Relaxed structures from a DFT study of B substituting for Si at the (011) twin boundary in C54 TiSi2

They can include metastable forms and reference structures, such as a clean host or a free molecule. Learned potentials proposed many of the starting structures, and made any amorphous part.

A bicrystal and its third vector (BSi127Ti64), relaxed in r2SCAN:
192
Lattice="9.5577 5.9227 -0.0004 -9.5577 5.9227 0.0033 -0.0046 0.0058 23.86" pbc="T T T"
Ti -0.639 1.711 0
Ti -4.141 4.672 0
Ti 0.637 4.672 0
Ti -5.418 7.633 0.004
Ti -0.639 7.633 0
Ti 4.14 7.633 0
Ti 0.637 10.594 0
Si -3.001 2.648 1.155
Si 1.776 2.648 1.154
Si -6.558 5.609 1.154
Si -1.78 5.609 1.155
Si 3 5.609 1.154
Si 7.778 5.61 1.151
Si -3.001 8.571 1.154
Si 1.778 8.572 1.154
Si 0.603 0.649 1.992
Si -5.383 3.61 1.994
Si -0.605 3.609 1.993
Si 4.174 3.609 1.992
Si -4.175 6.571 1.993
Si 0.604 6.571 1.992
Si 5.382 6.571 1.993
Si -0.606 9.533 1.992
Ti -1.78 1.574 3.028
Ti -3.001 4.535 3.029
Ti 1.777 4.534 3.026
Ti 6.555 4.534 3.023
Ti -6.558 7.496 3.028
Ti -1.779 7.496 3.027
Ti 3 7.496 3.025
Ti 1.777 10.459 3.027
Si 0.587 2.509 3.981
Si -5.369 5.469 3.98
Si -0.59 5.468 3.979
Si 4.188 5.467 3.979
Si -4.19 8.429 3.978
Si 0.591 8.43 3.975
Si 5.368 8.428 3.981
Si -0.593 11.391 3.977
Si -1.788 3.52 5.027
Si 2.989 3.518 5.021
Si -7.771 6.483 5.022
Si -2.991 6.484 5.022
Si 1.788 6.48 5.02
Si 6.565 6.475 5.022
Si -1.79 9.441 5.02
Si 2.994 9.439 5.018
Ti -0.6 1.474 5.976
Ti -4.182 4.44 5.975
Ti 0.595 4.442 5.974
Ti 5.374 4.433 5.968
Ti -5.373 7.404 5.98
Ti -0.597 7.402 5.967
Ti 4.184 7.396 5.977
Ti 0.597 10.366 5.966
Si -2.997 2.391 6.934
Si 1.779 2.393 6.93
Si -6.566 5.366 6.924
Si -1.787 5.375 6.937
Si 2.995 5.354 6.927
Si 7.76 5.352 6.934
Si -2.985 8.327 6.943
Si 1.781 8.326 6.925
Si -0.585 9.344 7.948
Si 0.572 0.442 7.986
Si -5.372 3.41 7.961
Si -0.599 3.409 7.965
Si 4.203 3.405 7.982
Si 5.376 6.343 7.973
Si -4.186 6.38 7.974
Si 0.579 6.382 7.968
Ti -1.773 1.366 8.921
Ti -3.01 4.34 8.909
Ti 1.767 4.351 8.914
Ti -6.559 7.304 8.919
Ti 3 7.307 8.909
Ti 1.774 10.269 8.911
Ti 6.59 4.307 8.981
Ti -1.782 7.361 8.966
Si 0.595 2.307 9.94
Si -5.393 5.27 9.945
Si -0.622 5.285 9.937
Si 4.161 5.272 9.947
Si 5.378 8.232 9.939
Si -4.135 8.236 9.993
Si 0.544 8.291 9.955
Si -0.702 11.066 10.009
Si -1.781 3.271 10.773
Si 2.995 3.267 10.771
Si -7.812 6.227 10.772
Si -3.016 6.211 10.774
Si 6.544 6.244 10.782
Si 1.742 6.261 10.765
B -1.741 9.243 10.824
Si 2.987 9.188 10.774
Ti -0.647 1.251 11.929
Ti -4.15 4.205 11.931
Ti 0.631 4.218 11.921
Ti 5.419 4.215 11.904
Ti -5.438 7.166 11.93
Ti -0.683 7.218 11.888
Ti 4.129 7.176 11.927
Ti 0.637 10.132 11.932
Si -1.81 9.263 12.894
Si -1.785 3.278 13.08
Si 2.989 3.277 13.075
Si -7.792 6.241 13.082
Si -3.019 6.234 13.073
Si 1.758 6.249 13.072
Si 6.55 6.241 13.08
Si 2.991 9.197 13.079
Si 0.596 2.319 13.912
Si -5.395 5.276 13.917
Si -0.621 5.293 13.9
Si 4.165 5.276 13.902
Si -4.177 8.242 13.893
Si 5.374 8.236 13.918
Si 0.568 8.252 13.894
Si -0.618 11.185 13.912
Ti -1.784 1.391 14.945
Ti 6.561 4.344 14.913
Ti -3.013 4.354 14.945
Ti 1.766 4.359 14.941
Ti -6.566 7.317 14.948
Ti -1.793 7.341 14.913
Ti 2.989 7.313 14.942
Ti 1.766 10.276 14.943
Si 0.582 0.461 15.893
Si -5.38 3.418 15.894
Si -0.601 3.425 15.891
Si 4.185 3.424 15.885
Si -4.196 6.386 15.89
Si 0.571 6.389 15.886
Si 5.361 6.369 15.89
Si -0.602 9.351 15.885
Si -3.004 2.407 16.933
Si 1.777 2.413 16.933
Si -6.575 5.372 16.934
Si -1.797 5.378 16.928
Si 2.982 5.369 16.933
Si 7.758 5.369 16.927
Si -2.997 8.335 16.926
Si 1.773 8.333 16.93
Ti -0.607 1.49 17.887
Ti 5.365 4.448 17.884
Ti -4.193 4.451 17.887
Ti 0.586 4.453 17.885
Ti -5.384 7.414 17.888
Ti -0.607 7.413 17.887
Ti 4.173 7.41 17.886
Ti 0.585 10.373 17.886
Si -1.798 3.532 18.838
Si 2.982 3.53 18.841
Si -7.782 6.491 18.844
Si -3.001 6.494 18.839
Si 1.776 6.492 18.84
Si 6.555 6.489 18.84
Si -1.798 9.452 18.84
Si 2.981 9.451 18.84
Si 0.579 2.519 19.881
Si -5.379 5.48 19.882
Si -0.599 5.481 19.882
Si 4.179 5.479 19.882
Si -4.2 8.44 19.882
Si 0.579 8.441 19.882
Si 5.358 8.441 19.881
Si -0.6 11.402 19.882
Ti -1.788 1.585 20.834
Ti -3.011 4.547 20.834
Ti 1.768 4.546 20.834
Ti 6.546 4.546 20.831
Ti -6.567 7.508 20.838
Ti -1.788 7.507 20.834
Ti 2.991 7.507 20.834
Ti 1.768 10.469 20.834
Si 0.594 0.66 21.868
Si -5.393 3.621 21.868
Si -0.615 3.621 21.868
Si 4.164 3.621 21.868
Si -4.185 6.583 21.868
Si 0.594 6.583 21.867
Si 5.373 6.583 21.868
Si -0.615 9.544 21.868
Si -3.011 2.659 22.706
Si 1.767 2.66 22.706
Si -6.567 5.621 22.707
Si -1.789 5.621 22.707
Si 2.99 5.621 22.706
Si 7.769 5.621 22.703
Si -3.011 8.582 22.706
Si 1.768 8.583 22.706
Ti 5.412 4.678 23.857

A bicrystal and its third vector (BSi31Ti16), relaxed in r2SCAN:
48
Lattice="4.7789 0 -0.0042 0 5.9227 0.0064 -0.0212 0.0257 23.7402" pbc="T T T"
Ti 4.147 1.712 0.006
Ti 0.644 4.674 0.006
Si 1.784 2.651 1.16
Si 3.007 5.611 1.16
Si 0.612 0.649 1.996
Si 4.181 3.61 1.997
Ti 3.007 1.577 3.032
Ti 1.784 4.537 3.034
Si 0.598 2.51 3.985
Si 4.192 5.472 3.986
Si 1.796 0.563 5.028
Si 2.997 3.521 5.03
Ti 4.191 1.477 5.979
Ti 0.605 4.443 5.969
Si 2.991 5.372 6.946
Si 1.784 2.398 6.952
Si 0.578 0.431 7.996
Si 4.202 3.421 7.951
Ti 3.003 1.432 8.953
Ti 1.799 4.312 8.951
Si 0.58 2.365 9.946
Si 4.041 5.175 9.974
Si 1.681 0.33 10.702
B 3.006 3.328 10.754
Ti 4.056 1.32 11.82
Ti 0.628 4.227 11.847
Si 2.953 3.369 12.826
Si 1.721 0.355 12.994
Si 0.553 2.363 13.795
Si 4.129 5.311 13.806
Ti 2.963 1.453 14.818
Ti 1.751 4.384 14.82
Si 0.556 0.496 15.778
Si 4.153 3.471 15.773
Si 1.75 2.454 16.813
Si 2.954 5.417 16.816
Ti 4.147 1.532 17.773
Ti 0.56 4.492 17.775
Si 1.751 0.61 18.727
Si 2.955 3.571 18.725
Si 0.554 2.561 19.767
Si 4.151 5.522 19.768
Ti 2.965 1.626 20.72
Ti 1.742 4.588 20.719
Si 0.569 0.7 21.755
Si 4.138 3.662 21.755
Si 1.741 2.701 22.591
Si 2.964 5.662 22.592
